Relaxed structures from a DFT study of CuCl adsorbed on Al-terminated θ-CuAl2(001) precovered with 8.2 Cl per nm²

They can include metastable forms and reference structures, such as a clean host or a free molecule. Learned potentials proposed many of the starting structures, and made any amorphous part.

A slab (Al64Cl13Cu25), relaxed in rev-vdW-DF2 with the first 48 atoms held:
102
Lattice="12.0884 0 0 0 12.0884 0 0 0 25" pbc="T T F"
Al 3.979 0.957 6
Al 10.023 0.957 6
Al 0.957 2.065 6
Al 7.001 2.065 6
Al 5.088 3.979 6
Al 11.132 3.979 6
Al 2.065 5.088 6
Al 8.11 5.088 6
Al 3.979 7.001 6
Al 10.023 7.001 6
Al 0.957 8.11 6
Al 7.001 8.11 6
Al 5.088 10.023 6
Al 11.132 10.023 6
Al 2.065 11.132 6
Al 8.11 11.132 6
Cu 0 0 7.218
Cu 6.044 0 7.218
Cu 3.022 3.022 7.218
Cu 9.066 3.022 7.218
Cu 0 6.044 7.218
Cu 6.044 6.044 7.218
Cu 3.022 9.066 7.218
Cu 9.066 9.066 7.218
Al 2.065 0.957 8.435
Al 8.11 0.957 8.435
Al 5.088 2.065 8.435
Al 11.132 2.065 8.435
Al 0.957 3.979 8.435
Al 7.001 3.979 8.435
Al 3.979 5.088 8.435
Al 10.023 5.088 8.435
Al 2.065 7.001 8.435
Al 8.11 7.001 8.435
Al 5.088 8.11 8.435
Al 11.132 8.11 8.435
Al 0.957 10.023 8.435
Al 7.001 10.023 8.435
Al 3.979 11.132 8.435
Al 10.023 11.132 8.435
Cu 0 0 9.653
Cu 6.044 0 9.653
Cu 3.022 3.022 9.653
Cu 9.066 3.022 9.653
Cu 0 6.044 9.653
Cu 6.044 6.044 9.653
Cu 3.022 9.066 9.653
Cu 9.066 9.066 9.653
Al 6.964 8.171 10.705
Al 11.244 9.926 10.714
Al 10.001 0.904 10.793
Al 6.987 2.095 10.785
Al 2.06 5.125 10.797
Al 9.938 6.904 10.756
Al 2.125 11.194 10.767
Al 3.996 1.018 10.885
Al 0.964 2.056 10.869
Al 5.092 4.005 10.873
Al 11.137 3.95 10.867
Al 8.065 5.066 10.906
Al 3.959 7.043 10.876
Al 1.021 8.038 10.913
Al 5.072 10.055 10.921
Al 8.052 11.109 10.936
Cu 9.05 9.078 12.04
Cu 2.965 3.148 12.101
Cu 6.045 6.16 12.063
Cu 2.966 9.196 12.137
Cu 0.072 12.024 12.052
Cu 6.05 0.026 12.168
Cu 9.097 3.038 12.209
Cu 12.084 5.955 12.212
Al 11.084 8.089 12.893
Al 10.099 11.027 12.96
Al 4.097 5.153 13.24
Al 3.936 11.264 13.221
Al 2.087 1.113 13.303
Al 10.925 1.693 13.286
Al 4.841 2.116 13.318
Al 6.768 4.101 13.272
Al 2.256 7.125 13.316
Al 7.547 7.686 13.293
Al 4.959 8.19 13.301
Al 7.42 1.458 13.525
Al 10.219 5.03 13.532
Al 1.457 4.504 13.601
Al 1.28 10.464 13.555
Al 6.748 10.279 13.801
Cu 8.869 3.125 14.592
Cl 0.544 2.264 14.757
Cl 8.732 6.609 14.83
Cl 11.943 8.651 14.849
Cl 10.204 0.072 14.92
Cl 5.447 4.846 15.171
Cl 3.666 7.796 15.208
Cl 4.94 10.854 15.249
Cl 3.81 1.875 15.291
Cl 8.036 9.936 15.54
Cl 1.575 11.187 15.607
Cl 10.44 4.283 15.741
Cl 1.662 5.117 15.692
Cl 7.491 1.651 15.787

A slab (Al64Cl13Cu25), relaxed in rev-vdW-DF2 with the first 48 atoms held:
102
Lattice="12.0884 0 0 0 12.0884 0 0 0 25" pbc="T T F"
Al 3.979 0.957 6
Al 10.023 0.957 6
Al 0.957 2.065 6
Al 7.001 2.065 6
Al 5.088 3.979 6
Al 11.132 3.979 6
Al 2.065 5.088 6
Al 8.11 5.088 6
Al 3.979 7.001 6
Al 10.023 7.001 6
Al 0.957 8.11 6
Al 7.001 8.11 6
Al 5.088 10.023 6
Al 11.132 10.023 6
Al 2.065 11.132 6
Al 8.11 11.132 6
Cu 0 0 7.218
Cu 6.044 0 7.218
Cu 3.022 3.022 7.218
Cu 9.066 3.022 7.218
Cu 0 6.044 7.218
Cu 6.044 6.044 7.218
Cu 3.022 9.066 7.218
Cu 9.066 9.066 7.218
Al 2.065 0.957 8.435
Al 8.11 0.957 8.435
Al 5.088 2.065 8.435
Al 11.132 2.065 8.435
Al 0.957 3.979 8.435
Al 7.001 3.979 8.435
Al 3.979 5.088 8.435
Al 10.023 5.088 8.435
Al 2.065 7.001 8.435
Al 8.11 7.001 8.435
Al 5.088 8.11 8.435
Al 11.132 8.11 8.435
Al 0.957 10.023 8.435
Al 7.001 10.023 8.435
Al 3.979 11.132 8.435
Al 10.023 11.132 8.435
Cu 0 0 9.653
Cu 6.044 0 9.653
Cu 3.022 3.022 9.653
Cu 9.066 3.022 9.653
Cu 0 6.044 9.653
Cu 6.044 6.044 9.653
Cu 3.022 9.066 9.653
Cu 9.066 9.066 9.653
Al 9.966 0.894 10.73
Al 11.263 3.88 10.723
Al 9.943 6.924 10.72
Al 11.237 9.935 10.724
Al 2.101 5.103 10.82
Al 8.076 5.101 10.816
Al 3.971 7.012 10.812
Al 6.938 8.207 10.77
Al 8.115 11.152 10.78
Al 3.971 0.967 10.891
Al 1.065 1.999 10.945
Al 6.915 2.077 10.858
Al 5.075 4.009 10.872
Al 0.994 8.058 10.866
Al 4.99 10.053 10.921
Al 2.099 11.15 10.861
Cu 9.06 9.064 12.03
Cu 6.007 0.007 12.131
Cu 8.963 2.949 12.124
Cu 0.026 5.957 12.081
Cu 6.066 6.198 12.11
Cu 0.035 12.067 12.084
Cu 3.044 3.024 12.174
Cu 2.922 9.07 12.232
Al 11.103 8.058 12.849
Al 11.124 2.073 12.875
Al 10.005 5.103 12.896
Al 10.047 11.125 12.854
Al 6.95 10.056 12.991
Al 6.863 4.074 13.095
Al 4.077 5.057 13.19
Al 2.074 6.894 13.209
Al 7.851 7.366 13.305
Al 1.262 4.267 13.439
Al 3.995 11.035 13.371
Al 2.056 0.93 13.485
Al 7.735 1.132 13.467
Al 4.656 7.778 13.478
Al 1.118 10.326 13.461
Al 4.698 1.662 13.641
Cu 8.928 3.246 14.438
Cl 12.071 2.814 14.815
Cl 9.219 6.293 14.811
Cl 11.876 8.789 14.827
Cl 9.286 11.934 14.822
Cl 5.525 4.399 14.989
Cl 7.261 8.981 14.997
Cl 6.39 1.328 15.303
Cl 1.453 5.674 15.285
Cl 1.121 11.615 15.343
Cl 3.201 2.004 15.391
Cl 4.447 10.72 15.467
Cl 4.366 7.449 15.599
Cl 9.052 3.249 16.547

A slab (Al64Cl13Cu25), relaxed in rev-vdW-DF2 with the first 48 atoms held:
102
Lattice="12.0884 0 0 0 12.0884 0 0 0 25" pbc="T T F"
Al 3.979 0.957 6
Al 10.023 0.957 6
Al 0.957 2.065 6
Al 7.001 2.065 6
Al 5.088 3.979 6
Al 11.132 3.979 6
Al 2.065 5.088 6
Al 8.11 5.088 6
Al 3.979 7.001 6
Al 10.023 7.001 6
Al 0.957 8.11 6
Al 7.001 8.11 6
Al 5.088 10.023 6
Al 11.132 10.023 6
Al 2.065 11.132 6
Al 8.11 11.132 6
Cu 0 0 7.218
Cu 6.044 0 7.218
Cu 3.022 3.022 7.218
Cu 9.066 3.022 7.218
Cu 0 6.044 7.218
Cu 6.044 6.044 7.218
Cu 3.022 9.066 7.218
Cu 9.066 9.066 7.218
Al 2.065 0.957 8.435
Al 8.11 0.957 8.435
Al 5.088 2.065 8.435
Al 11.132 2.065 8.435
Al 0.957 3.979 8.435
Al 7.001 3.979 8.435
Al 3.979 5.088 8.435
Al 10.023 5.088 8.435
Al 2.065 7.001 8.435
Al 8.11 7.001 8.435
Al 5.088 8.11 8.435
Al 11.132 8.11 8.435
Al 0.957 10.023 8.435
Al 7.001 10.023 8.435
Al 3.979 11.132 8.435
Al 10.023 11.132 8.435
Cu 0 0 9.653
Cu 6.044 0 9.653
Cu 3.022 3.022 9.653
Cu 9.066 3.022 9.653
Cu 0 6.044 9.653
Cu 6.044 6.044 9.653
Cu 3.022 9.066 9.653
Cu 9.066 9.066 9.653
Al 3.89 6.924 10.735
Al 3.966 0.912 10.806
Al 10.031 0.977 10.814
Al 0.917 2.077 10.791
Al 5.182 3.896 10.771
Al 8.18 5.09 10.822
Al 0.937 8.119 10.844
Al 6.97 8.152 10.791
Al 5.097 10.017 10.818
Al 11.124 10.007 10.837
Al 8.121 11.196 10.794
Al 7.007 2.04 10.865
Al 11.135 4.002 10.928
Al 1.995 5.07 10.881
Al 10.068 7.043 10.863
Al 2.033 11.12 10.903
Cu 12.018 12.076 12.041
Cu 6.026 0.001 12.074
Cu 3.032 2.992 12.116
Cu 9.078 2.995 12.146
Cu 8.997 9.166 12.07
Cu 6.154 5.969 12.155
Cu 12.078 6.111 12.182
Cu 2.942 9.007 12.197
Al 3.979 5.119 12.873
Al 5.103 8.082 12.895
Al 8.263 7.002 12.959
Al 8.18 0.918 13.138
Al 3.95 11.048 13.102
Al 0.783 3.886 13.187
Al 1.797 0.895 13.292
Al 11.013 8.246 13.285
Al 0.895 10.123 13.313
Al 10.13 11.06 13.285
Al 11.012 1.846 13.36
Al 7.252 4.104 13.372
Al 7.271 10.392 13.391
Al 4.673 1.561 13.458
Al 10.242 4.796 13.619
Al 1.599 7.415 13.639
Cu 2.669 2.879 14.458
Cl 3.345 6.017 14.81
Cl 6.123 8.878 14.821
Cl 5.84 2.924 14.864
Cl 9.546 7.26 14.929
Cl 1.373 11.482 15.118
Cl 4.47 11.918 15.178
Cl 7.659 11.936 15.186
Cl 8.508 4.385 15.284
Cl 11.84 4.726 15.27
Cl 10.457 10.267 15.319
Cl 10.646 1.562 15.474
Cl 1.076 8.04 15.68
Cl 2.522 2.682 16.544

A slab (Al64Cl13Cu25), relaxed in rev-vdW-DF2 with the first 48 atoms held:
102
Lattice="12.0884 0 0 0 12.0884 0 0 0 25" pbc="T T F"
Al 3.979 0.957 6
Al 10.023 0.957 6
Al 0.957 2.065 6
Al 7.001 2.065 6
Al 5.088 3.979 6
Al 11.132 3.979 6
Al 2.065 5.088 6
Al 8.11 5.088 6
Al 3.979 7.001 6
Al 10.023 7.001 6
Al 0.957 8.11 6
Al 7.001 8.11 6
Al 5.088 10.023 6
Al 11.132 10.023 6
Al 2.065 11.132 6
Al 8.11 11.132 6
Cu 0 0 7.218
Cu 6.044 0 7.218
Cu 3.022 3.022 7.218
Cu 9.066 3.022 7.218
Cu 0 6.044 7.218
Cu 6.044 6.044 7.218
Cu 3.022 9.066 7.218
Cu 9.066 9.066 7.218
Al 2.065 0.957 8.435
Al 8.11 0.957 8.435
Al 5.088 2.065 8.435
Al 11.132 2.065 8.435
Al 0.957 3.979 8.435
Al 7.001 3.979 8.435
Al 3.979 5.088 8.435
Al 10.023 5.088 8.435
Al 2.065 7.001 8.435
Al 8.11 7.001 8.435
Al 5.088 8.11 8.435
Al 11.132 8.11 8.435
Al 0.957 10.023 8.435
Al 7.001 10.023 8.435
Al 3.979 11.132 8.435
Al 10.023 11.132 8.435
Cu 0 0 9.653
Cu 6.044 0 9.653
Cu 3.022 3.022 9.653
Cu 9.066 3.022 9.653
Cu 0 6.044 9.653
Cu 6.044 6.044 9.653
Cu 3.022 9.066 9.653
Cu 9.066 9.066 9.653
Al 2.1 5.15 10.726
Al 8.186 11.209 10.685
Al 3.974 0.942 10.828
Al 10.07 0.976 10.774
Al 6.98 2.104 10.834
Al 11.204 3.941 10.842
Al 8.168 5.047 10.813
Al 9.978 6.987 10.785
Al 6.928 8.149 10.768
Al 0.922 8.168 10.822
Al 5.066 10.021 10.841
Al 0.941 2.039 10.881
Al 5.116 3.95 10.882
Al 11.138 10.016 10.917
Al 2.04 11.144 10.883
Al 4.107 7.058 10.976
Cu 9.063 9.117 12.042
Cu 6.021 0.038 12.061
Cu 9.166 2.991 12.105
Cu 3.025 3.054 12.127
Cu 6.136 5.896 12.129
Cu 11.986 6.061 12.074
Cu 12.027 12.038 12.144
Cu 3.064 9.094 12.276
Al 2.074 6.957 12.921
Al 6.976 10.036 12.886
Al 8.158 0.817 12.951
Al 8.04 7.091 13.034
Al 10.851 7.9 13.229
Al 3.994 11.144 13.19
Al 1.948 0.945 13.29
Al 7.333 4.091 13.323
Al 4.025 5.156 13.296
Al 10.759 1.61 13.428
Al 1.26 4.489 13.402
Al 1.162 10.298 13.436
Al 9.936 10.991 13.423
Al 4.741 1.584 13.515
Al 10.429 4.662 13.536
Cu 2.863 2.996 14.469
Al 4.054 8.135 14.466
Cl 0.254 8.629 14.807
Cl 6.286 8.95 14.789
Cl 6.13 2.82 14.86
Cl 9.318 7.388 14.959
Cl 8.719 4.422 15.171
Cl 1.425 11.681 15.247
Cl 4.753 11.954 15.247
Cl 12.007 4.849 15.289
Cl 4.743 6.061 15.353
Cl 10.949 1.789 15.546
Cl 9.755 10.635 15.547
Cl 3.221 8.893 16.278
Cl 2.8 2.902 16.563

A slab (Al64Cl12Cu24), relaxed in rev-vdW-DF2 with the first 48 atoms held:
100
Lattice="12.0884 0 0 0 12.0884 0 0 0 25" pbc="T T F"
Al 3.979 0.957 6
Al 10.023 0.957 6
Al 0.957 2.065 6
Al 7.001 2.065 6
Al 5.088 3.979 6
Al 11.132 3.979 6
Al 2.065 5.088 6
Al 8.11 5.088 6
Al 3.979 7.001 6
Al 10.023 7.001 6
Al 0.957 8.11 6
Al 7.001 8.11 6
Al 5.088 10.023 6
Al 11.132 10.023 6
Al 2.065 11.132 6
Al 8.11 11.132 6
Cu 0 0 7.218
Cu 6.044 0 7.218
Cu 3.022 3.022 7.218
Cu 9.066 3.022 7.218
Cu 0 6.044 7.218
Cu 6.044 6.044 7.218
Cu 3.022 9.066 7.218
Cu 9.066 9.066 7.218
Al 2.065 0.957 8.435
Al 8.11 0.957 8.435
Al 5.088 2.065 8.435
Al 11.132 2.065 8.435
Al 0.957 3.979 8.435
Al 7.001 3.979 8.435
Al 3.979 5.088 8.435
Al 10.023 5.088 8.435
Al 2.065 7.001 8.435
Al 8.11 7.001 8.435
Al 5.088 8.11 8.435
Al 11.132 8.11 8.435
Al 0.957 10.023 8.435
Al 7.001 10.023 8.435
Al 3.979 11.132 8.435
Al 10.023 11.132 8.435
Cu 0 0 9.653
Cu 6.044 0 9.653
Cu 3.022 3.022 9.653
Cu 9.066 3.022 9.653
Cu 0 6.044 9.653
Cu 6.044 6.044 9.653
Cu 3.022 9.066 9.653
Cu 9.066 9.066 9.653
Al 9.924 0.861 10.727
Al 11.221 3.889 10.725
Al 9.928 6.91 10.723
Al 11.235 9.926 10.723
Al 6.96 2.118 10.802
Al 2.107 5.157 10.797
Al 6.956 8.183 10.793
Al 2.11 11.188 10.797
Al 4.009 1.012 10.895
Al 1.015 2.023 10.89
Al 5.066 4.034 10.888
Al 8.047 5.04 10.891
Al 4.002 7.066 10.901
Al 1.033 8.048 10.917
Al 5.058 10.088 10.909
Al 8.037 11.075 10.919
Cu 8.975 2.989 12.139
Cu 2.957 3.158 12.127
Cu 0.063 6.008 12.109
Cu 6.113 6.182 12.128
Cu 9.002 9.04 12.101
Cu 0.095 12.062 12.134
Cu 6.121 0.12 12.157
Cu 2.943 9.19 12.157
Al 11.086 2.056 12.882
Al 10.055 5.074 12.882
Al 11.088 8.091 12.876
Al 10.082 11.115 12.878
Al 4.087 5.152 13.241
Al 4.99 8.175 13.243
Al 2.275 1.046 13.276
Al 4.965 2.112 13.27
Al 6.78 4.065 13.283
Al 4.093 11.176 13.274
Al 2.263 7.092 13.412
Al 6.821 10.116 13.421
Al 1.291 4.418 13.534
Al 7.787 7.44 13.523
Al 7.734 1.424 13.61
Al 1.328 10.495 13.609
Cl 12.009 2.76 14.812
Cl 9.142 5.784 14.814
Cl 11.904 8.768 14.822
Cl 9.244 11.806 14.817
Cl 3.667 1.866 15.187
Cl 5.358 4.871 15.179
Cl 3.775 7.911 15.213
Cl 5.331 10.956 15.227
Cl 1.445 5.53 15.48
Cl 7.643 8.574 15.464
Cl 7.484 2.243 15.636
Cl 1.584 11.282 15.644
